Relaxed structures from a DFT study of an O vacancy near the interface of amorphous HfO2 on amorphous InGaZnO4

They can include metastable forms and reference structures, such as a clean host or a free molecule. Learned potentials proposed many of the starting structures, and made any amorphous part.

A periodic cell (Ga20Hf40In20O159Zn20, charge +2), relaxed in HSE06:
259
Lattice="11 0 0 0 11 0 0 0 26.3517" pbc="T T T"
O 6.025 8.391 0.08
In 1.683 9.47 0.086
O 5.324 0.048 0.46
O 4.144 5.707 0.517
Ga 0.97 4.136 0.675
O 3.357 8.343 0.689
O 0.324 5.785 0.935
Zn 5.315 1.967 0.983
In 8.962 2.514 1.006
O 0.084 8.35 1.063
O 7.888 9.695 1.417
Zn 7.202 7.701 1.489
In 9.956 10.089 1.536
O 9.004 6.998 1.574
In 4.864 9.511 1.702
O 6.983 5.322 1.864
Zn 7.336 0.464 2.021
In 2.065 1.117 2.089
O 6.94 2.415 2.147
O 1.063 10.338 2.113
O 1.341 3.239 2.272
In 3.78 6.558 2.32
Ga 0.336 7.018 2.312
O 3.927 2.027 2.386
O 9.387 0.956 2.581
O 9.351 3.831 2.706
Ga 8.648 5.557 2.685
O 5.536 7.763 2.726
Zn 6.094 3.989 2.969
O 1.969 7.52 2.979
O 3.467 10.292 3.036
O 6.092 10.808 3.392
Zn 3.073 3.389 3.463
O 4.442 4.826 3.534
Ga 1.941 9.332 3.45
O 10.444 6.156 3.688
O 10.205 9.323 3.741
Zn 4.473 0.756 3.855
In 0.2 4.095 3.88
Zn 8.431 2.522 4.059
O 1.262 1.115 4.175
O 7.893 6.114 4.428
In 10.374 0.295 4.504
In 5.895 7.432 4.738
In 9.308 7.765 4.73
O 2.005 4.292 4.81
O 3.792 7.062 4.825
O 6.841 3.424 4.909
Ga 7.067 10.478 4.876
O 7.456 8.736 5.075
O 8.377 0.775 5.245
O 10.12 2.997 5.227
O 3.83 1.839 5.322
O 2.04 9.447 5.295
In 3.721 5.121 5.603
Ga 7.373 4.938 5.823
In 2.065 0.77 6.071
Zn 5.491 2.299 6.07
Ga 3.106 8.181 6.108
O 6.067 0.222 6.248
O 5.799 5.846 6.187
O 0.069 10.793 6.465
O 10.023 7.613 6.627
O 4.873 8.593 6.648
Zn 0.518 8.863 6.879
Ga 10.672 3.188 6.972
Ga 7.836 1.089 7.112
O 1.977 7.504 7.35
O 8.388 4.982 7.356
Ga 4.971 10.273 7.41
O 0.131 4.869 7.539
O 1.046 2.028 7.568
O 6.571 2.386 7.633
O 3.439 4.65 7.564
O 3.174 10.709 7.583
Ga 9.803 6.171 7.703
Zn 5.635 7.08 7.742
O 9.268 2.255 7.797
O 8.527 10.652 8.017
Zn 1.831 5.687 8.12
In 10.46 0.454 8.414
O 7.27 7.371 8.688
O 0.653 9.583 8.841
In 7.841 3.552 8.943
O 5.825 10.542 8.962
Zn 2.05 2.357 9.164
Ga 2.443 10.073 9.218
Ga 4.274 4.621 9.291
O 4.579 6.54 9.253
In 7.603 9.295 9.265
O 10.284 6.756 9.412
Zn 5.527 1.468 9.484
O 3.975 2.762 9.529
O 6.15 4.561 9.997
O 3.681 8.99 9.997
O 2.472 5.463 10.103
Ga 10.932 8.43 10.133
O 2.173 0.549 10.211
O 7.222 2.012 10.258
O 10.15 0.94 10.372
O 9.028 4.034 10.624
In 6.367 6.691 10.557
Ga 3.203 7.216 10.552
O 9.29 9.108 10.609
Ga 9.643 5.757 10.841
O 1.389 2.827 10.935
O 6.489 8.858 11.043
O 1.443 7.95 11.084
Ga 4.925 9.897 11.156
O 5.028 0.723 11.29
In 8.394 0.741 11.37
Zn 0.691 0.614 11.555
In 3.384 1.91 11.574
Ga 1.726 4.476 11.64
O 8.183 6.509 11.625
Zn 6.833 3.412 11.711
O 0.027 5.255 11.921
O 4.572 6.786 11.87
O 3.491 3.971 12.162
In 9.899 3.282 12.492
O 0.283 9.942 12.536
In 8.598 8.499 12.555
O 4.251 9.456 12.811
O 7.957 2.21 12.883
Ga 4.484 5.275 12.887
Ga 1.057 8.322 12.975
O 8.065 10.549 12.981
O 10.766 1.557 13.15
O 6.194 4.567 13.151
O 2.593 1.014 13.268
O 10.386 7.5 13.361
O 2.005 6.68 13.452
Zn 5.53 8.31 13.545
O 1.118 3.904 13.595
Zn 7.744 5.846 13.768
O 7.236 7.684 13.834
Zn 10.286 10.732 13.94
O 9.367 4.64 13.989
Hf 0.211 5.733 14.152
Zn 3.236 10.338 14.151
Hf 1.404 2.109 14.457
Hf 7.405 0.963 14.611
O 4.252 5.517 14.716
O 1.837 8.842 14.734
O 5.634 2.243 15.043
Hf 2.975 7.116 15.272
O 4.688 8.206 15.336
Hf 5.648 4.216 15.39
O 8.95 10.881 15.36
O 0.636 0.288 15.506
O 8.413 2.344 15.715
O 7.309 5.195 15.698
O 6.074 10.818 15.712
O 2.849 2.603 15.824
O 1.621 5.652 15.831
O 0.068 2.757 15.916
O 10.18 5.993 15.934
O 3.314 10.736 16.053
Hf 9.157 4.255 16.201
Hf 4.494 1.25 16.502
Hf 9.97 1.133 16.575
Hf 1.264 9.693 16.698
Hf 5.816 9.027 16.786
O 7.478 8.018 16.901
O 2.379 7.825 17.131
O 10.789 8.219 17.129
O 5.34 4.223 17.322
Hf 1.713 3.295 17.467
Hf 0.582 6.37 17.467
O 10.837 4.28 17.648
O 10.406 10.555 17.814
O 5.061 7.367 17.907
O 5.789 1.425 18.039
O 8.267 4.563 17.964
Hf 6.681 6.043 18.144
Hf 8.996 8.706 18.097
O 3.407 2.226 18.244
O 9.28 1.939 18.307
O 2.196 10.191 18.344
O 5.037 9.873 18.521
O 0.969 1.901 18.62
O 2.056 5.065 18.558
O 7.895 10.34 18.551
Hf 3.49 8.435 18.993
Hf 5.138 3.164 19.144
O 8.062 7.124 19.161
Hf 9.771 3.74 19.309
O 10.535 6.013 19.322
Hf 9.591 0.383 19.626
Hf 6.232 0.197 19.725
Hf 2.467 0.777 19.651
O 5.771 5.214 19.698
O 1.607 7.658 19.651
O 9.922 8.77 19.938
O 6.75 2.449 20.171
O 4.462 1.215 20.357
Hf 1.324 5.669 20.389
O 8.56 4.73 20.541
O 0.421 0.078 20.594
O 2.911 9.839 20.602
O 4.196 7.524 20.655
O 9.622 2.145 20.78
O 4.059 3.773 20.78
O 0.357 3.948 20.778
O 8.031 0.096 20.901
Hf 9.2 6.654 20.855
Hf 0.729 9.022 20.995
O 2.156 1.893 21.378
O 5.903 9.831 21.395
Hf 4.563 5.654 21.577
Hf 7.428 3.508 21.72
O 0.102 6.898 21.743
Hf 0.285 2.166 21.914
O 7.806 7.707 21.853
O 2.483 5.853 21.998
Hf 4.081 9.142 22.224
Hf 4.01 2.246 22.273
O 6.386 5.147 22.318
Hf 7.774 9.675 22.319
O 10.041 9.357 22.45
O 2 8.588 22.585
O 4.02 0.128 22.816
O 6.043 2.368 22.846
O 8.838 5.53 22.865
O 4.961 7.318 23.126
O 4.05 4.179 23.233
O 8.543 2.845 23.287
O 0.449 0.717 23.508
Hf 7.122 6.661 23.542
Hf 1.412 6.874 23.47
O 0.244 3.246 23.646
O 8.467 10.921 23.929
O 7.053 8.689 24.031
O 3.034 1.913 24.173
Hf 10.324 10.15 24.239
Hf 9.593 4.379 24.285
O 6.092 0.245 24.49
Hf 7.14 1.987 24.559
O 10.968 5.886 24.618
O 3.808 9.265 24.571
O 2.889 6.279 24.7
Hf 4.12 0.233 24.83
O 0.588 8.415 24.856
O 5.758 5.789 24.985
Hf 1.148 1.821 25.073
Hf 3.985 4.349 25.165
O 8.412 6.228 25.26
Hf 4.435 7.423 25.345
O 5.434 2.877 25.626
O 9.173 9.008 25.615
O 8.158 3.614 25.681
Hf 7.283 9.964 25.656
O 2.269 3.54 25.933
O 0.024 0.078 26.031
Hf 10.087 7.192 25.961
O 2.523 0.512 26.292
O 7.934 0.97 26.288
O 10.724 2.97 26.252
Zn 6.997 5.106 26.314

A periodic cell (Ga20Hf40In20O159Zn20), relaxed in HSE06:
259
Lattice="11 0 0 0 11 0 0 0 26.3517" pbc="T T T"
O 7.826 1.04 0.059
O 6.043 8.371 0.108
In 1.698 9.293 0.181
O 5.174 0.024 0.45
O 4.266 5.726 0.489
O 10.002 5.762 0.748
O 3.41 8.282 0.668
In 9.454 2.235 0.831
Ga 1.159 4.387 0.832
Zn 5.283 1.963 1.008
O 0.164 7.964 1.024
O 7.646 9.766 1.505
Zn 6.982 7.551 1.634
O 7.126 5.432 1.744
In 4.808 9.527 1.805
In 9.699 9.519 1.857
O 0.768 10.225 1.859
In 1.906 0.95 1.988
Zn 7.313 0.567 2.089
Ga 0.638 6.482 2.069
O 1.161 2.964 2.162
Ga 8.941 5.53 2.249
O 3.761 1.925 2.272
In 3.657 6.538 2.292
O 6.676 2.399 2.367
O 8.737 7.523 2.426
O 9.306 0.833 2.615
O 9.284 3.634 2.577
O 5.358 7.731 2.801
Zn 6.148 4.165 2.908
O 3.158 10.256 2.914
O 1.906 7.522 2.998
Zn 3.007 3.394 3.204
O 4.41 4.786 3.447
O 5.885 10.762 3.396
O 10.476 5.896 3.5
Ga 1.548 9.321 3.493
Zn 4.238 0.713 3.79
Zn 8.197 2.478 3.843
In 0.116 3.872 3.792
O 10.458 9.271 3.911
O 1.223 0.799 4.109
In 10.239 0.378 4.546
In 9.217 7.576 4.511
O 7.716 5.996 4.561
O 1.98 4.123 4.666
In 5.883 7.247 4.766
Ga 6.903 10.376 4.848
O 3.749 6.897 4.888
O 6.774 3.303 5.007
O 7.39 8.666 5.029
O 8.218 0.684 5.217
O 10.155 2.714 5.188
O 2.001 9.359 5.347
O 3.751 1.685 5.375
In 3.647 4.934 5.57
Ga 7.274 4.823 5.896
In 2.002 0.611 6.05
Zn 5.446 2.172 6.032
Ga 3.037 8.044 6.1
O 5.998 0.106 6.296
O 5.657 5.656 6.293
O 9.97 7.477 6.458
O 10.971 10.742 6.47
O 4.787 8.496 6.685
Zn 0.417 8.786 6.742
Ga 10.64 3.061 6.932
Ga 7.759 0.994 7.072
O 8.329 4.901 7.411
O 1.88 7.423 7.363
Ga 4.89 10.17 7.439
O 0.078 4.761 7.464
O 1.001 1.923 7.579
O 3.321 4.53 7.569
Ga 9.769 6.087 7.598
O 3.117 10.658 7.632
O 6.486 2.26 7.681
Zn 5.553 6.988 7.735
O 9.204 2.174 7.765
Zn 1.756 5.614 8.09
O 8.456 10.601 8.056
In 10.4 0.381 8.41
O 7.182 7.309 8.698
O 0.592 9.519 8.812
In 7.804 3.461 8.928
O 5.74 10.434 9.01
Zn 2.03 2.273 9.14
Ga 2.372 9.995 9.224
Ga 4.214 4.548 9.262
O 4.51 6.454 9.261
O 10.235 6.675 9.337
In 7.547 9.222 9.264
Zn 5.504 1.4 9.443
O 3.938 2.695 9.539
O 6.105 4.496 9.997
O 3.624 8.917 10.008
O 2.399 5.406 10.107
Ga 10.889 8.336 10.062
O 2.148 0.475 10.234
O 7.175 1.965 10.284
O 10.098 0.901 10.373
Ga 3.149 7.146 10.542
O 8.99 3.972 10.62
In 6.32 6.62 10.551
O 9.265 9.029 10.592
Ga 9.609 5.697 10.79
O 1.365 2.759 10.931
O 1.381 7.906 11.064
O 6.467 8.799 11.074
Ga 4.894 9.848 11.114
O 5.018 0.673 11.285
In 8.345 0.699 11.372
Zn 0.651 0.625 11.538
In 3.374 1.859 11.556
Ga 1.696 4.415 11.626
O 8.162 6.45 11.613
Zn 6.78 3.379 11.695
O 10.991 5.216 11.899
O 4.535 6.746 11.867
O 3.478 3.93 12.15
In 9.856 3.264 12.488
In 8.58 8.466 12.535
O 0.292 9.968 12.557
O 4.23 9.431 12.798
O 7.932 2.189 12.893
Ga 4.452 5.239 12.888
Ga 1.043 8.338 12.952
O 8.088 10.525 13.005
O 6.173 4.545 13.146
O 10.776 1.582 13.174
O 2.629 1.038 13.305
O 10.38 7.498 13.344
O 1.999 6.717 13.448
Zn 5.526 8.296 13.521
O 1.153 3.93 13.59
Zn 7.739 5.817 13.716
O 7.228 7.66 13.829
Zn 10.283 10.747 13.946
O 9.381 4.635 13.988
Hf 0.222 5.744 14.127
Zn 3.253 10.347 14.148
Hf 1.428 2.135 14.466
Hf 7.421 0.99 14.633
O 4.251 5.54 14.713
O 1.837 8.873 14.74
O 5.654 2.277 15.085
Hf 2.979 7.163 15.268
O 4.71 8.229 15.342
Hf 5.657 4.256 15.407
O 8.969 10.914 15.379
O 0.661 0.335 15.508
O 8.434 2.377 15.723
O 7.337 5.207 15.66
O 6.093 10.845 15.725
O 2.872 2.636 15.843
O 1.64 5.689 15.825
O 0.097 2.806 15.936
O 10.199 6.029 15.91
O 3.339 10.765 16.052
Hf 9.175 4.293 16.195
Hf 4.52 1.278 16.534
Hf 9.998 1.176 16.579
Hf 1.298 9.752 16.716
Hf 5.844 9.053 16.793
O 7.508 8.038 16.954
O 2.393 7.876 17.136
O 10.797 8.271 17.141
O 5.386 4.296 17.341
Hf 0.587 6.422 17.446
Hf 1.757 3.365 17.48
O 10.87 4.35 17.658
O 10.479 10.621 17.806
O 5.09 7.426 17.923
O 5.846 1.485 18.049
O 8.3 4.634 17.956
Hf 6.741 6.125 18.177
Hf 9.035 8.759 18.152
O 9.325 1.973 18.317
O 3.464 2.29 18.258
O 2.243 10.281 18.349
O 5.086 9.938 18.514
O 7.942 10.4 18.55
O 2.085 5.16 18.555
O 1.022 2.006 18.665
Hf 3.531 8.514 19.013
Hf 5.217 3.224 19.163
O 8.12 7.199 19.234
Hf 9.822 3.756 19.306
O 10.569 6.151 19.326
Hf 6.303 0.26 19.749
Hf 9.672 0.398 19.659
Hf 2.545 0.855 19.684
O 5.811 5.304 19.703
O 1.649 7.784 19.683
O 9.98 9.056 19.959
O 6.825 2.521 20.198
O 4.542 1.275 20.372
Hf 1.355 5.782 20.373
O 8.607 4.751 20.517
O 0.533 0.192 20.623
O 2.989 9.926 20.605
O 0.391 4.054 20.75
O 4.236 7.593 20.658
O 9.706 2.188 20.784
O 4.142 3.826 20.786
O 8.088 0.175 20.914
Hf 9.24 6.632 20.937
Hf 0.793 9.14 21.03
O 2.258 2.014 21.387
O 5.979 9.908 21.426
Hf 4.628 5.705 21.584
O 0.135 7.049 21.739
Hf 7.534 3.557 21.78
Hf 0.379 2.244 21.904
O 7.934 7.814 21.888
O 2.514 5.932 21.986
Hf 4.175 9.211 22.243
Hf 4.114 2.317 22.317
O 6.468 5.202 22.278
Hf 7.891 9.784 22.391
O 2.075 8.688 22.582
O 10.05 9.599 22.571
O 4.022 0.199 22.831
O 6.146 2.431 22.885
O 8.906 5.56 22.858
O 5.071 7.361 23.09
O 4.124 4.27 23.21
O 8.678 2.91 23.322
Hf 1.511 6.982 23.448
O 0.605 0.847 23.484
Hf 7.164 6.732 23.525
O 0.368 3.397 23.588
O 8.466 0.127 24
O 7.194 8.781 24.091
O 3.239 2.078 24.27
Hf 9.71 4.427 24.4
Hf 10.368 10.468 24.367
O 0.02 6.083 24.539
O 3.932 9.245 24.501
O 6.075 0.319 24.563
Hf 7.263 1.992 24.599
O 2.915 6.346 24.7
O 0.581 8.692 24.84
Hf 4.084 0.223 24.859
O 5.811 5.798 24.93
Hf 1.21 2.099 25.064
Hf 4.082 4.341 25.178
O 8.355 6.369 25.19
Hf 4.518 7.418 25.359
O 5.587 3.023 25.733
O 8.295 3.569 25.696
Hf 10.035 7.321 25.786
Hf 7.22 10.027 25.776
O 10.728 0.9 25.922
O 9.257 9.292 25.867
O 2.342 0.371 26.133
O 10.884 3.457 26.095
O 2.405 3.611 26.062
Zn 6.997 4.947 26.233

A periodic cell (Ga20Hf40In20O159Zn20), relaxed in HSE06:
259
Lattice="11 0 0 0 11 0 0 0 26.3517" pbc="T T T"
O 7.888 1.151 0.056
O 6.025 8.448 0.11
In 1.702 9.289 0.218
O 5.225 0.058 0.444
Ga 0.927 4.411 0.739
O 9.906 5.712 0.654
O 3.443 8.254 0.659
In 9.621 2.143 0.95
Zn 5.292 1.988 0.999
O 0.152 7.927 1.029
O 3.902 5.111 1.089
O 7.687 9.809 1.493
Zn 7.017 7.66 1.633
O 7.159 5.556 1.706
In 4.82 9.589 1.814
O 0.75 10.245 1.841
O 0.747 2.766 1.905
In 9.723 9.488 1.887
In 1.907 1 1.964
Zn 7.317 0.594 2.105
Ga 0.699 6.499 2.124
O 3.716 2.039 2.212
Ga 8.971 5.557 2.258
O 6.63 2.395 2.402
In 3.667 6.662 2.446
O 8.766 7.548 2.441
O 9.23 3.667 2.602
Zn 3.353 3.88 2.563
O 9.277 0.861 2.694
Zn 6.287 4.21 2.771
O 5.387 7.8 2.807
O 3.176 10.346 2.867
O 1.901 7.64 3.001
O 5.877 10.813 3.409
O 10.502 5.894 3.492
Ga 1.546 9.473 3.541
Zn 4.243 0.876 3.748
In 0.192 3.827 3.69
O 4.8 4.884 3.681
Zn 8.214 2.469 3.858
O 10.453 9.275 3.939
O 1.248 0.623 4.101
O 2.168 4.253 4.111
O 7.788 5.899 4.55
In 9.219 7.562 4.536
In 10.237 0.36 4.602
In 5.902 7.052 4.708
O 3.733 6.822 4.869
Ga 6.868 10.3 4.852
O 7.339 8.576 4.994
O 10.313 2.661 5.151
O 6.937 3.135 5.186
O 8.23 0.562 5.258
O 3.753 1.709 5.419
O 2.063 9.348 5.374
In 3.679 4.769 5.477
Ga 7.32 4.753 5.916
In 2.044 0.56 6.071
Zn 5.472 2.108 6.078
Ga 3.055 7.979 6.088
O 5.993 0.039 6.316
O 5.716 5.597 6.322
O 9.977 7.461 6.476
O 0.007 10.706 6.5
O 4.774 8.436 6.712
Zn 0.444 8.753 6.76
Ga 10.66 3.023 6.924
Ga 7.761 0.932 7.076
O 0.119 4.735 7.397
O 8.371 4.861 7.441
O 1.881 7.393 7.355
O 3.326 4.478 7.491
Ga 4.896 10.099 7.466
O 1.026 1.895 7.578
Ga 9.801 6.05 7.594
O 9.222 2.134 7.738
Zn 5.593 6.947 7.718
O 3.144 10.649 7.674
O 6.487 2.166 7.752
Zn 1.789 5.582 8.056
O 8.472 10.568 8.095
In 10.415 0.348 8.424
O 7.201 7.269 8.717
O 0.61 9.485 8.832
In 7.824 3.408 8.934
O 5.751 10.365 9.04
Zn 2.044 2.23 9.142
Ga 4.235 4.503 9.208
O 4.518 6.397 9.234
Ga 2.386 9.961 9.243
O 10.261 6.63 9.335
In 7.569 9.177 9.285
Zn 5.526 1.352 9.447
O 3.945 2.669 9.525
O 6.123 4.452 9.984
O 3.637 8.87 10.009
O 2.398 5.366 10.069
Ga 10.909 8.288 10.067
O 2.165 0.442 10.254
O 7.192 1.932 10.316
O 10.113 0.873 10.383
In 6.326 6.569 10.545
Ga 3.16 7.098 10.519
O 9.024 3.928 10.617
O 9.29 8.981 10.607
Ga 9.622 5.66 10.784
O 1.37 2.723 10.93
O 1.399 7.863 11.072
O 6.489 8.754 11.099
Ga 4.914 9.808 11.106
O 5.025 0.639 11.283
In 8.364 0.663 11.386
Zn 0.666 0.596 11.545
In 3.388 1.832 11.553
Ga 1.702 4.386 11.6
O 8.171 6.399 11.616
Zn 6.776 3.336 11.702
O 4.539 6.705 11.847
O 0.009 5.195 11.898
O 3.476 3.904 12.143
In 9.87 3.236 12.488
In 8.585 8.423 12.538
O 0.323 9.949 12.576
O 4.245 9.401 12.797
O 7.944 2.158 12.911
Ga 4.45 5.211 12.882
Ga 1.057 8.312 12.953
O 8.132 10.491 13.023
O 6.168 4.509 13.143
O 10.789 1.557 13.184
O 2.658 1.023 13.314
O 10.394 7.471 13.343
O 2.011 6.699 13.467
Zn 5.538 8.268 13.521
O 1.166 3.907 13.586
Zn 7.746 5.778 13.689
O 7.234 7.621 13.834
Zn 10.276 10.721 13.942
O 9.398 4.61 13.987
Hf 0.237 5.717 14.124
Zn 3.267 10.321 14.144
Hf 1.444 2.118 14.46
Hf 7.441 0.985 14.646
O 4.258 5.528 14.707
O 1.846 8.854 14.755
O 5.668 2.275 15.102
Hf 2.984 7.143 15.281
O 4.714 8.211 15.349
Hf 5.661 4.253 15.415
O 8.984 10.912 15.397
O 0.677 0.327 15.517
O 7.347 5.185 15.635
O 8.456 2.375 15.723
O 6.099 10.841 15.732
O 2.889 2.632 15.839
O 1.653 5.657 15.847
O 0.124 2.814 15.933
O 10.21 6.021 15.904
O 3.354 10.748 16.051
Hf 9.173 4.297 16.193
Hf 4.519 1.274 16.529
Hf 10.024 1.184 16.579
Hf 1.299 9.739 16.711
Hf 5.831 9.058 16.793
O 7.495 8.041 16.961
O 2.388 7.863 17.15
O 10.791 8.268 17.144
O 5.397 4.34 17.359
Hf 1.75 3.377 17.462
Hf 0.584 6.418 17.451
O 10.859 4.352 17.665
O 10.464 10.614 17.815
O 5.076 7.438 17.945
O 5.841 1.511 18.046
O 8.29 4.663 17.957
Hf 9.027 8.767 18.148
Hf 6.72 6.136 18.202
O 9.318 1.994 18.294
O 3.46 2.317 18.252
O 2.244 10.273 18.345
O 5.075 9.957 18.515
O 1.024 1.98 18.613
O 2.07 5.168 18.574
O 7.934 10.41 18.555
Hf 3.519 8.521 19.017
Hf 5.195 3.245 19.167
O 8.097 7.221 19.246
Hf 9.792 3.79 19.309
O 10.562 6.162 19.336
Hf 9.651 0.423 19.634
Hf 6.288 0.284 19.736
Hf 2.537 0.872 19.657
O 5.817 5.317 19.749
O 1.645 7.796 19.706
O 9.958 8.998 19.974
O 6.817 2.568 20.186
O 4.537 1.32 20.357
Hf 1.338 5.791 20.393
O 8.602 4.801 20.541
O 0.503 0.189 20.604
O 2.979 9.961 20.609
O 9.704 2.199 20.73
O 0.382 4.058 20.733
O 4.226 7.616 20.675
O 4.112 3.872 20.799
O 8.073 0.208 20.908
Hf 9.234 6.698 20.935
Hf 0.766 9.143 21.042
O 2.241 2.024 21.35
O 5.959 9.949 21.412
Hf 4.588 5.736 21.607
Hf 7.474 3.621 21.771
O 0.128 7.061 21.762
Hf 0.357 2.228 21.864
O 7.902 7.865 21.907
O 2.494 5.954 22.029
Hf 4.151 9.303 22.222
Hf 4.074 2.373 22.318
O 6.402 5.25 22.362
Hf 7.873 9.851 22.4
O 2.061 8.702 22.589
O 10.027 9.591 22.566
O 4.032 0.285 22.819
O 6.105 2.49 22.87
O 8.846 5.635 22.869
O 5.025 7.412 23.118
O 8.68 2.885 23.215
O 4.072 4.311 23.269
O 0.573 0.839 23.445
O 0.353 3.393 23.52
Hf 7.133 6.828 23.5
Hf 1.509 7.004 23.494
O 8.473 0.134 24.012
O 7.072 8.87 24.069
O 3.156 2.108 24.247
Hf 9.684 4.398 24.303
O 3.911 9.377 24.449
Hf 10.37 10.449 24.369
O 10.984 6.08 24.511
O 6.09 0.376 24.557
Hf 7.241 2.072 24.586
Hf 4.099 0.35 24.865
O 2.909 6.445 24.853
O 0.599 8.679 24.855
Hf 1.153 2.096 25.017
Hf 4.004 4.366 25.242
O 5.589 5.866 25.174
O 8.229 6.607 25.195
Hf 4.518 7.634 25.253
O 8.109 3.756 25.46
O 5.444 2.945 25.67
Hf 10.023 7.319 25.781
O 9.252 9.296 25.841
Hf 7.24 10.103 25.767
O 10.77 0.833 25.916
O 2.2 3.689 25.942
O 10.695 3.422 25.957
O 2.378 0.366 26.14
Zn 7.092 5.179 26.193
